Relaxed structures from a DFT study of a Si vacancy near the interface of SiO2 on Si(001) (model 3)

They can include metastable forms and reference structures, such as a clean host or a free molecule. Learned potentials proposed many of the starting structures, and made any amorphous part.

A periodic cell (H6O69Si132, charge -2), relaxed in r2SCAN:
207
Lattice="10.8886 0 0 0 10.8886 0 0.5359 0.1607 30.0152" pbc="T T T"
O 2.787 8.136 0.173
O 8.3 2.655 0.266
Si 4.379 4.077 0.678
Si 1.636 7.05 0.665
Si 3.901 9.256 0.683
Si 1.269 1.214 0.795
Si 7.23 1.519 0.822
Si 7.42 7.332 0.827
Si 9.112 9.06 0.799
Si 9.427 3.695 0.895
Si 2.792 5.357 1.899
Si 8.327 5.469 2.002
Si 0.065 8.159 2.02
Si 5.529 8.151 2.012
Si 5.648 2.724 2.091
Si 2.789 10.837 2.057
Si 8.268 10.799 2.156
Si 10.889 2.493 2.269
Si 4.199 1.334 3.37
Si 1.459 4.009 3.354
Si 6.976 4.116 3.42
Si 4.144 6.722 3.355
Si 9.697 6.743 3.435
Si 1.41 9.486 3.455
Si 6.8 9.524 3.456
Si 9.602 1.131 3.653
Si 2.824 2.668 4.739
Si 5.543 5.422 4.74
Si 8.246 8.138 4.734
Si 8.277 2.694 4.797
Si 0.176 5.385 4.773
Si 2.722 8.048 4.797
Si 5.487 10.884 4.818
Si 10.965 10.654 5.01
Si 1.462 1.298 6.143
Si 6.885 1.373 6.13
Si 4.201 4.053 6.083
Si 9.649 4.073 6.11
Si 6.913 6.776 6.094
Si 4.106 9.475 6.112
Si 1.294 6.777 6.298
Si 9.56 9.235 6.378
Si 2.866 5.444 7.421
Si 8.486 5.64 7.442
Si 5.564 8.184 7.442
Si 0.134 2.724 7.467
Si 5.587 2.771 7.475
Si 2.741 10.785 7.522
Si 8.266 10.893 7.457
Si 10.271 7.481 8.12
Si 7.042 4.206 8.734
Si 4.176 1.369 8.759
Si 9.657 1.364 8.824
Si 1.523 4.103 8.795
Si 4.208 6.831 8.81
Si 1.271 9.345 8.774
Si 6.9 9.578 8.824
Si 0.194 5.697 9.884
Si 8.502 8.211 9.872
Si 5.552 0.098 10.142
Si 2.898 2.761 10.145
Si 8.327 2.813 10.138
Si 5.658 5.507 10.122
Si 2.844 8.245 10.148
Si 11.058 10.898 10.163
Si 9.752 4.275 11.35
Si 7.102 6.913 11.361
Si 9.625 9.545 11.44
Si 1.54 1.404 11.483
Si 6.915 1.463 11.499
Si 4.296 4.135 11.483
Si 1.539 6.803 11.464
Si 4.213 9.632 11.49
Si 11.089 2.845 12.734
Si 5.675 8.272 12.707
Si 2.956 5.499 12.838
Si 8.374 5.53 12.809
Si 10.987 8.137 12.762
Si 8.252 10.905 12.771
Si 2.874 0.085 12.914
Si 5.596 2.822 12.944
Si 9.648 1.421 13.976
Si 4.354 6.952 14.115
Si 1.451 9.484 14.075
Si 1.601 4.11 14.17
Si 6.919 9.577 14.205
Si 4.23 1.457 14.344
Si 7.023 4.228 14.256
Si 9.695 6.843 14.266
Si 10.905 10.828 15.306
Si 2.863 8.221 15.445
Si 8.411 2.74 15.467
Si 11.136 5.444 15.53
Si 5.804 5.802 15.585
Si 8.287 8.231 15.595
Si 5.608 10.943 15.637
Si 3.063 3.016 15.717
O 1.085 0.902 16.104
Si 10.14 3.704 16.728
Si 4.252 4.676 16.802
Si 1.833 6.609 16.818
Si 9.425 9.811 16.828
Si 7.3 1.204 16.862
Si 4.033 9.662 16.851
Si 0.837 2.059 17.206
O 2.355 2.654 17.222
Si 6.938 7.165 17.215
O 3.057 5.664 17.379
O 8.381 10.963 17.394
H 3.124 10.578 17.6
O 5.047 4.065 18.098
H 9.746 4.086 18.1
O 1.108 7.251 18.141
O 6.788 2.043 18.179
O 10.04 9.059 18.169
Si 5.401 8.555 18.347
O 11.203 1.289 18.543
Si 6.336 3.449 18.834
O 7.584 4.494 18.9
O 9.58 6.5 18.925
Si 10.65 7.731 18.877
Si 8.005 6.068 19.101
O 6.018 9.831 19.222
O 4.802 7.54 19.52
Si 10.916 1.278 20.121
O 5.853 3.151 20.341
O 11.083 8.163 20.384
O 9.329 1.217 20.512
O 4.668 0.809 20.71
O 0.663 2.634 20.7
O 7.751 6.335 20.713
Si 5.662 10.424 20.686
O 0.694 10.81 20.732
O 3.265 2.981 20.985
Si 4.599 7.688 21.122
Si 4.732 2.36 21.18
Si 10.931 9.453 21.339
O 1.611 4.985 21.407
O 7.032 10.935 21.357
O 3.078 7.273 21.492
O 4.936 9.229 21.525
Si 8.597 0.256 21.604
Si 1.801 3.366 21.565
O 9.34 9.706 21.563
O 5.557 6.717 21.986
Si 7.047 6.118 22.161
Si 2.355 6.091 22.324
O 6.988 4.558 22.629
O 5.221 2.522 22.721
O 0.75 9.178 22.758
O 8.764 0.892 23.075
O 1.566 2.838 23.072
O 3.478 5.25 23.134
O 1.352 6.722 23.416
O 7.775 6.938 23.362
Si 6.209 3.486 23.574
H 2.01 3.251 23.819
Si 0.676 8.09 23.945
O 10.047 7.758 24.319
O 7.214 2.532 24.407
Si 8.085 1.169 24.508
O 5.335 4.318 24.657
Si 3.919 5.087 24.672
Si 8.605 7.203 24.729
O 7.162 10.78 24.945
O 1.423 8.67 25.234
O 2.742 4.177 25.331
O 4.049 6.537 25.354
O 9.304 1.403 25.54
O 8.755 5.805 25.549
O 7.936 8.344 25.675
O 5.418 8.795 25.751
Si 6.861 9.53 25.953
H 2.855 10.608 25.982
O 0.746 2.649 26.166
Si 4.528 7.624 26.46
Si 2.141 9.424 26.473
Si 2.022 3.528 26.635
Si 10.146 2.194 26.667
O 9.344 3.571 26.992
Si 8.963 5.153 27.026
O 3.221 8.353 27.079
O 3.107 2.572 27.347
O 5.267 4.111 27.432
O 1.029 9.889 27.549
O 6.899 10.145 27.453
O 1.603 4.735 27.608
O 5.382 6.793 27.562
O 5.356 1.4 27.779
O 7.575 5.319 27.822
O 10.165 5.965 27.768
O 10.338 1.144 27.887
Si 4.551 2.777 28.048
Si 5.999 5.397 28.132
Si 6.124 0.18 28.549
Si 0.565 5.451 28.628
Si 11.002 10.72 28.605
O 9.89 9.719 29.229
O 1.359 6.657 29.339
O 5.064 10.141 29.345
H 7.659 7.271 29.404
O 7.198 0.869 29.524
O 4.39 3.087 29.621
O 10.922 4.342 29.664
O 5.752 5.304 29.729
O 0.998 0.297 29.858
H 2.363 2.356 29.876

A periodic cell (H6O69Si132, charge -2), relaxed in r2SCAN:
207
Lattice="10.8886 0 0 0 10.8886 0 0.5359 0.1607 30.0152" pbc="T T T"
O 2.769 8.236 0.168
O 8.278 2.747 0.266
Si 1.617 7.146 0.648
Si 4.366 4.149 0.684
Si 3.892 9.354 0.664
Si 1.252 1.346 0.766
Si 7.213 1.604 0.819
Si 7.406 7.44 0.82
Si 9.106 9.161 0.803
Si 9.384 3.823 0.871
Si 2.773 5.457 1.897
Si 2.793 0.08 2.006
Si 8.281 5.575 2.009
Si 0.052 8.253 2.017
Si 5.521 8.257 2.003
Si 5.644 2.816 2.102
Si 8.266 0.022 2.164
Si 10.877 2.668 2.225
Si 4.145 6.819 3.338
Si 4.187 1.432 3.369
Si 1.429 4.144 3.382
Si 6.939 4.226 3.446
Si 9.672 6.839 3.431
Si 1.408 9.625 3.392
Si 6.806 9.609 3.457
Si 9.575 1.357 3.608
Si 2.811 2.788 4.732
Si 2.748 8.2 4.729
Si 5.494 0.088 4.8
Si 0.106 5.496 4.825
Si 5.509 5.524 4.772
Si 8.24 8.212 4.753
Si 8.252 2.861 4.863
Si 0.097 10.903 4.865
Si 1.451 1.444 6.138
Si 6.873 1.453 6.137
Si 4.146 4.152 6.12
Si 6.885 6.86 6.143
Si 4.126 9.565 6.09
Si 1.371 6.904 6.219
Si 9.604 9.542 6.17
Si 9.6 4.241 6.263
Si 2.801 0.041 7.46
Si 5.518 2.791 7.476
Si 10.971 2.791 7.515
Si 2.794 5.519 7.496
Si 5.536 8.258 7.458
Si 8.22 10.927 7.466
Si 8.27 5.69 7.679
Si 10.784 8.163 7.678
Si 4.191 1.383 8.796
Si 9.638 1.352 8.841
Si 6.931 4.114 8.811
Si 4.23 6.837 8.836
Si 7.076 9.39 8.819
Si 1.456 9.536 8.793
Si 1.389 4.203 8.867
Si 9.087 7.381 9.496
Si 5.611 10.857 10.072
Si 8.291 2.736 10.189
Si 2.831 2.767 10.162
Si 5.615 5.456 10.193
Si 10.836 5.616 10.205
Si 2.83 8.179 10.173
Si 11.019 10.855 10.189
Si 9.661 9.217 11.228
Si 7.224 6.783 11.296
Si 1.551 1.322 11.499
Si 6.914 1.318 11.495
Si 4.275 4.053 11.517
Si 1.53 6.725 11.531
Si 4.261 9.543 11.477
Si 9.716 4.056 11.558
Si 5.738 8.136 12.646
Si 8.291 10.662 12.616
Si 11.099 2.651 12.849
Si 11.003 8.07 12.8
Si 5.602 2.708 12.94
Si 2.959 5.401 12.88
Si 8.329 5.403 12.888
Si 2.909 10.878 12.906
Si 9.636 1.169 13.95
Si 4.396 6.852 14.104
Si 1.487 9.394 14.097
Si 1.597 4.016 14.215
Si 6.946 9.461 14.155
Si 4.237 1.37 14.349
Si 7.002 4.093 14.306
Si 9.694 6.75 14.278
Si 8.423 2.568 15.419
Si 2.897 8.111 15.442
Si 10.926 10.686 15.352
Si 11.125 5.364 15.559
Si 5.808 5.705 15.617
Si 8.295 8.149 15.596
Si 5.647 10.848 15.597
Si 3.079 2.931 15.74
O 1.066 0.839 16.097
Si 10.118 3.593 16.697
Si 4.248 4.598 16.835
Si 1.832 6.528 16.843
Si 4.062 9.583 16.814
Si 7.316 1.105 16.865
Si 9.428 9.709 16.863
Si 0.836 1.987 17.208
O 2.36 2.562 17.237
Si 6.946 7.096 17.227
O 3.041 5.57 17.414
O 8.386 10.866 17.423
H 3.155 10.524 17.532
H 9.637 3.939 18.05
O 5.045 3.993 18.133
O 6.796 1.979 18.161
O 1.116 7.193 18.163
O 10.006 8.956 18.218
Si 5.405 8.505 18.343
O 11.213 1.227 18.553
Si 6.347 3.373 18.843
O 7.584 4.43 18.928
Si 10.653 7.64 18.913
O 9.604 6.391 18.951
Si 8.015 6.002 19.107
O 6.006 9.784 19.229
O 4.763 7.505 19.504
Si 10.926 1.215 20.129
O 5.881 3.06 20.352
O 11.072 8.087 20.422
O 9.336 1.156 20.506
O 4.664 0.756 20.75
O 0.677 2.562 20.729
O 7.747 6.314 20.712
Si 5.658 10.37 20.698
O 0.699 10.741 20.732
O 3.279 2.948 20.988
Si 4.564 7.646 21.103
Si 4.739 2.312 21.199
O 1.6 4.933 21.432
Si 10.933 9.395 21.357
O 7.037 10.871 21.365
O 3.042 7.24 21.48
O 4.925 9.176 21.528
Si 8.599 0.213 21.609
Si 1.814 3.314 21.579
O 9.348 9.665 21.602
O 5.52 6.657 21.947
Si 7.021 6.104 22.146
Si 2.338 6.06 22.329
O 6.984 4.547 22.623
O 5.22 2.505 22.741
O 0.763 9.141 22.777
O 8.762 0.897 23.061
O 1.606 2.79 23.094
O 3.483 5.245 23.135
O 1.349 6.687 23.439
O 7.699 6.956 23.356
Si 6.205 3.485 23.577
H 2.033 3.236 23.832
Si 0.65 8.049 23.957
O 10.008 7.714 24.267
O 7.227 2.552 24.41
Si 8.104 1.196 24.498
O 5.337 4.324 24.661
Si 3.934 5.116 24.671
Si 8.556 7.213 24.706
O 7.183 10.813 24.947
O 4.087 6.576 25.332
O 1.333 8.62 25.289
O 2.745 4.24 25.35
O 9.333 1.452 25.516
O 8.678 5.816 25.533
O 7.935 8.373 25.665
O 5.422 8.852 25.759
H 2.799 10.59 25.883
Si 6.873 9.57 25.954
O 0.747 2.728 26.183
Si 4.535 7.668 26.447
Si 2.109 9.43 26.457
Si 10.146 2.253 26.657
Si 2.028 3.597 26.654
O 9.325 3.618 26.989
Si 8.948 5.201 27.012
O 3.215 8.382 27.058
O 3.113 2.636 27.36
O 5.283 4.171 27.444
O 6.919 10.201 27.451
O 1.623 4.804 27.636
O 5.391 6.849 27.559
O 1.056 9.954 27.569
O 10.179 6.041 27.677
O 5.364 1.463 27.769
O 10.337 1.201 27.875
O 7.591 5.38 27.864
Si 4.561 2.838 28.053
Si 6.007 5.461 28.144
Si 6.136 0.244 28.533
Si 0.551 5.555 28.593
Si 11.009 10.791 28.604
O 9.896 9.793 29.229
O 1.335 6.763 29.319
O 5.071 10.2 29.318
H 7.658 7.373 29.395
O 7.192 0.944 29.523
O 4.401 3.143 29.631
O 10.848 4.479 29.627
O 5.734 5.382 29.738
H 2.309 2.479 29.814
O 0.976 0.399 29.869

A periodic cell (H6O69Si132, charge -1, net moment 1 μB), relaxed in r2SCAN:
207
Lattice="10.8886 0 0 0 10.8886 0 0.5359 0.1607 30.0152" pbc="T T T"
O 2.784 8.223 0.174
O 8.294 2.736 0.269
Si 1.628 7.133 0.642
Si 4.38 4.144 0.681
Si 3.905 9.344 0.659
Si 1.263 1.338 0.767
Si 7.227 1.595 0.815
Si 7.424 7.432 0.823
Si 9.121 9.158 0.811
Si 9.404 3.811 0.864
Si 2.782 5.446 1.895
Si 2.805 0.068 2.001
Si 8.305 5.564 2.003
Si 0.067 8.241 2.014
Si 5.536 8.248 2.001
Si 5.662 2.81 2.098
Si 8.278 0.021 2.174
Si 10.89 2.659 2.23
Si 4.161 6.804 3.33
Si 4.201 1.424 3.355
Si 1.437 4.139 3.385
Si 6.966 4.212 3.442
Si 9.687 6.83 3.43
Si 1.426 9.608 3.386
Si 6.821 9.598 3.458
Si 9.593 1.355 3.621
Si 2.823 2.776 4.719
Si 2.761 8.179 4.722
Si 5.506 0.082 4.789
Si 0.117 5.495 4.832
Si 5.53 5.506 4.754
Si 8.257 8.2 4.756
Si 8.279 2.871 4.886
Si 0.114 10.878 4.858
Si 1.463 1.426 6.117
Si 6.888 1.443 6.127
Si 4.174 4.132 6.096
Si 6.896 6.842 6.135
Si 4.124 9.567 6.069
Si 1.383 6.895 6.226
Si 9.643 9.503 6.177
Si 9.615 4.275 6.304
Si 8.267 0.041 7.434
Si 5.506 8.222 7.416
Si 5.53 2.772 7.467
Si 10.989 2.771 7.495
Si 2.824 5.494 7.465
Si 2.809 10.922 7.451
Si 8.239 5.713 7.742
Si 10.81 8.131 7.722
Si 7 9.447 8.746
Si 4.238 1.332 8.776
Si 9.647 1.358 8.833
Si 1.527 4.07 8.82
Si 6.914 4.101 8.811
Si 4.217 6.824 8.826
Si 1.464 9.534 8.78
Si 8.566 7.775 9.571
Si 5.618 10.852 10.119
Si 2.902 2.682 10.167
Si 8.283 2.731 10.174
Si 0.184 5.405 10.181
Si 5.577 5.434 10.179
Si 2.838 8.19 10.158
Si 11.021 10.858 10.169
Si 7.105 6.796 11.334
Si 9.622 9.293 11.254
Si 1.534 1.321 11.502
Si 6.912 1.344 11.514
Si 4.255 4.049 11.531
Si 9.7 4.065 11.521
Si 1.539 6.745 11.509
Si 4.233 9.55 11.494
Si 5.684 8.162 12.697
Si 8.27 10.706 12.664
Si 11.084 2.674 12.839
Si 10.965 8.061 12.766
Si 2.94 5.414 12.883
Si 8.335 5.438 12.856
Si 2.884 10.889 12.918
Si 5.59 2.725 12.955
Si 9.632 1.203 13.969
Si 4.368 6.85 14.133
Si 1.454 9.392 14.075
Si 1.58 4.029 14.213
Si 6.93 9.478 14.18
Si 7.003 4.122 14.288
Si 9.681 6.763 14.28
Si 4.224 1.378 14.356
Si 10.915 10.697 15.35
Si 8.411 2.597 15.424
Si 2.865 8.122 15.441
Si 11.11 5.367 15.561
Si 5.806 5.715 15.624
Si 8.282 8.159 15.603
Si 5.623 10.858 15.614
Si 3.067 2.942 15.739
O 1.071 0.839 16.088
Si 10.112 3.596 16.708
Si 4.242 4.603 16.839
Si 1.817 6.536 16.844
Si 4.033 9.588 16.82
Si 7.299 1.121 16.866
Si 9.421 9.722 16.866
Si 0.831 1.981 17.208
O 2.349 2.572 17.229
Si 6.937 7.106 17.234
O 3.035 5.583 17.399
O 8.377 10.884 17.407
H 3.124 10.531 17.533
H 9.641 3.946 18.061
O 5.032 3.998 18.136
O 6.786 1.993 18.157
O 1.105 7.204 18.157
O 10 8.968 18.213
Si 5.386 8.512 18.348
O 11.206 1.216 18.544
Si 6.338 3.384 18.85
O 7.574 4.441 18.913
O 9.595 6.403 18.938
Si 10.645 7.652 18.916
Si 8.01 6.009 19.114
O 5.983 9.8 19.215
O 4.761 7.504 19.504
Si 10.93 1.218 20.128
O 5.881 3.068 20.357
O 11.069 8.096 20.419
O 9.341 1.162 20.504
O 0.688 2.571 20.701
O 7.748 6.317 20.712
Si 5.655 10.379 20.696
O 0.705 10.746 20.729
O 4.663 0.765 20.753
O 3.282 2.961 20.988
Si 4.565 7.647 21.109
Si 4.738 2.32 21.208
O 7.041 10.873 21.344
O 1.599 4.94 21.432
Si 10.937 9.403 21.362
O 3.043 7.241 21.481
O 4.928 9.178 21.521
Si 8.601 0.219 21.608
Si 1.813 3.32 21.574
O 9.352 9.673 21.601
O 5.525 6.66 21.947
Si 7.024 6.104 22.153
Si 2.339 6.061 22.334
O 6.99 4.547 22.622
O 5.222 2.511 22.746
O 0.77 9.143 22.777
O 8.755 0.902 23.058
O 1.592 2.785 23.081
O 3.485 5.245 23.136
O 1.353 6.69 23.444
O 7.708 6.956 23.357
Si 6.212 3.489 23.583
H 2.027 3.217 23.823
Si 0.656 8.053 23.961
O 10.013 7.72 24.27
O 7.229 2.554 24.417
Si 8.104 1.195 24.5
O 5.347 4.334 24.663
Si 3.937 5.113 24.672
Si 8.564 7.213 24.709
O 7.184 10.811 24.947
O 2.758 4.219 25.347
O 4.08 6.572 25.34
O 1.339 8.627 25.29
O 9.335 1.448 25.516
O 8.688 5.815 25.535
O 7.937 8.369 25.667
O 5.423 8.848 25.76
H 2.804 10.597 25.897
Si 6.875 9.566 25.951
O 0.753 2.717 26.185
Si 4.535 7.666 26.448
Si 2.115 9.432 26.461
Si 10.149 2.248 26.655
Si 2.034 3.587 26.65
O 9.332 3.614 26.993
Si 8.951 5.196 27.013
O 3.219 8.383 27.065
O 3.113 2.631 27.376
O 5.282 4.168 27.449
O 6.926 10.196 27.45
O 1.628 4.804 27.622
O 5.391 6.848 27.563
O 1.06 9.948 27.579
O 10.177 6.035 27.694
O 5.373 1.46 27.774
O 10.336 1.197 27.878
O 7.593 5.377 27.864
Si 4.566 2.833 28.056
Si 6.009 5.46 28.14
Si 6.146 0.238 28.53
Si 0.56 5.545 28.587
Si 11.014 10.791 28.604
O 9.903 9.794 29.243
O 1.345 6.75 29.321
O 5.082 10.194 29.32
H 7.681 7.363 29.399
O 7.202 0.93 29.529
O 4.417 3.132 29.639
O 10.877 4.463 29.63
O 5.74 5.382 29.74
H 2.327 2.48 29.829
O 0.981 0.401 29.872

A periodic cell (H6O69Si132, charge -1, net moment 1 μB), relaxed in r2SCAN:
207
Lattice="10.8886 0 0 0 10.8886 0 0.5359 0.1607 30.0152" pbc="T T T"
O 2.837 8.14 0.187
O 8.341 2.652 0.282
Si 4.412 4.08 0.667
Si 1.678 7.055 0.657
Si 3.951 9.267 0.675
Si 1.301 1.249 0.773
Si 7.264 1.517 0.822
Si 7.479 7.335 0.812
Si 9.159 9.068 0.795
Si 9.46 3.707 0.892
Si 2.828 5.365 1.899
Si 8.362 5.474 2.009
Si 0.108 8.167 2.014
Si 5.603 8.162 1.997
Si 2.837 10.87 2.018
Si 5.691 2.74 2.086
Si 8.313 10.801 2.163
Si 0.042 2.525 2.266
Si 4.237 6.716 3.314
Si 4.244 1.346 3.353
Si 1.484 4.04 3.369
Si 7.015 4.119 3.432
Si 9.738 6.75 3.433
Si 1.459 9.52 3.407
Si 6.873 9.508 3.481
Si 9.636 1.172 3.643
Si 2.864 2.688 4.715
Si 2.859 8.112 4.682
Si 8.319 2.721 4.83
Si 0.171 5.393 4.804
Si 5.607 5.436 4.76
Si 8.307 8.099 4.787
Si 5.551 10.896 4.795
Si 0.136 10.698 4.961
Si 1.495 1.336 6.114
Si 6.949 1.337 6.143
Si 4.261 4.032 6.064
Si 1.542 6.772 6.133
Si 4.178 9.496 6.083
Si 9.635 4.123 6.2
Si 6.974 6.749 6.177
Si 9.674 9.266 6.344
Si 2.94 5.412 7.418
Si 5.572 8.172 7.438
Si 0.138 2.718 7.458
Si 5.591 2.711 7.465
Si 8.316 10.836 7.493
Si 2.84 10.865 7.456
Si 8.408 5.573 7.665
Si 0.182 7.819 7.789
Si 1.477 4.158 8.748
Si 4.168 1.4 8.772
Si 9.658 1.363 8.83
Si 6.948 4.115 8.77
Si 4.228 6.82 8.823
Si 1.489 9.498 8.81
Si 6.888 9.542 8.83
Si 10.962 5.821 9.71
Si 8.277 8.06 10.01
Si 5.537 0.095 10.148
Si 2.823 2.78 10.142
Si 8.297 2.783 10.153
Si 5.594 5.449 10.158
Si 2.89 8.229 10.185
Si 11.011 10.863 10.162
Si 9.696 4.324 11.291
Si 1.456 6.815 11.395
Si 9.573 9.459 11.405
Si 1.481 1.394 11.477
Si 6.889 1.446 11.519
Si 4.217 4.112 11.508
Si 6.934 6.854 11.493
Si 4.202 9.649 11.524
Si 11.022 2.863 12.696
Si 2.858 5.496 12.812
Si 8.322 5.5 12.835
Si 10.945 8.116 12.764
Si 5.574 8.265 12.796
Si 8.218 10.861 12.756
Si 2.824 0.09 12.919
Si 5.546 2.804 12.954
Si 9.593 1.418 13.95
Si 4.236 6.939 14.149
Si 1.397 9.48 14.072
Si 1.534 4.101 14.156
Si 6.888 9.563 14.23
Si 6.967 4.204 14.273
Si 9.652 6.823 14.274
Si 4.186 1.443 14.354
Si 10.852 10.832 15.293
Si 8.355 2.711 15.467
Si 11.083 5.422 15.54
Si 2.777 8.223 15.481
Si 5.742 5.795 15.581
Si 8.252 8.213 15.608
Si 3.012 3.013 15.703
Si 5.564 10.93 15.652
O 1.038 0.898 16.09
Si 10.082 3.68 16.729
Si 4.205 4.66 16.803
Si 1.775 6.589 16.84
Si 9.39 9.8 16.833
Si 7.255 1.185 16.88
Si 3.98 9.655 16.868
Si 0.791 2.046 17.204
O 2.302 2.657 17.202
Si 6.885 7.157 17.212
O 3.014 5.652 17.377
O 8.337 10.941 17.398
H 3.085 10.593 17.603
O 5 4.031 18.085
H 9.676 4.06 18.096
O 6.755 2.031 18.192
O 1.062 7.211 18.169
O 10.027 9.054 18.16
Si 5.361 8.552 18.358
O 11.179 1.276 18.542
Si 6.29 3.437 18.84
O 7.532 4.49 18.889
O 9.524 6.501 18.908
Si 10.607 7.719 18.891
Si 7.955 6.06 19.1
O 5.985 9.828 19.22
O 4.781 7.526 19.525
Si 10.895 1.263 20.125
O 5.807 3.156 20.346
O 11.036 8.151 20.394
O 9.307 1.196 20.502
O 4.655 0.803 20.719
O 0.638 2.62 20.703
O 7.716 6.332 20.708
Si 5.643 10.415 20.695
O 0.676 10.794 20.727
O 3.234 2.955 21.02
Si 4.576 7.678 21.129
Si 4.707 2.35 21.201
O 1.589 4.973 21.417
Si 10.916 9.444 21.352
O 7.019 10.913 21.359
O 3.055 7.26 21.487
O 4.913 9.219 21.525
Si 8.581 0.25 21.612
Si 1.768 3.352 21.582
O 9.33 9.704 21.597
O 5.537 6.711 21.994
Si 7.027 6.112 22.164
Si 2.341 6.078 22.328
O 6.978 4.55 22.621
O 5.22 2.51 22.734
O 0.762 9.166 22.755
O 8.75 0.916 23.067
O 1.513 2.836 23.09
O 3.474 5.241 23.129
O 1.354 6.711 23.433
O 7.761 6.927 23.364
Si 6.206 3.483 23.579
H 1.971 3.246 23.831
Si 0.677 8.084 23.948
O 10.042 7.758 24.298
O 7.213 2.542 24.423
Si 8.09 1.183 24.51
O 5.337 4.325 24.658
Si 3.923 5.094 24.665
Si 8.606 7.2 24.72
O 7.178 10.787 24.948
O 1.407 8.667 25.246
O 2.749 4.184 25.333
O 4.059 6.545 25.345
O 9.318 1.42 25.534
O 8.767 5.807 25.549
O 7.944 8.341 25.671
O 5.43 8.808 25.756
Si 6.879 9.534 25.947
H 2.869 10.602 25.952
O 0.767 2.654 26.181
Si 4.54 7.63 26.451
Si 2.155 9.427 26.463
Si 2.046 3.531 26.639
Si 10.161 2.204 26.663
O 9.364 3.582 27.003
Si 8.985 5.164 27.025
O 3.232 8.355 27.075
O 3.138 2.578 27.349
O 5.303 4.114 27.436
O 6.937 10.146 27.451
O 1.637 4.738 27.62
O 5.397 6.799 27.555
O 1.068 9.912 27.56
O 5.392 1.405 27.78
O 7.604 5.338 27.837
O 10.194 5.976 27.762
O 10.346 1.151 27.886
Si 4.585 2.781 28.042
Si 6.023 5.41 28.125
Si 6.165 0.185 28.538
Si 0.593 5.465 28.62
Si 11.028 10.74 28.6
O 9.928 9.727 29.232
O 1.393 6.667 29.341
O 5.108 10.142 29.339
H 7.724 7.266 29.392
O 7.233 0.87 29.529
O 4.428 3.082 29.623
O 10.947 4.365 29.667
O 5.768 5.322 29.727
H 2.368 2.397 29.844
O 1.005 0.33 29.868
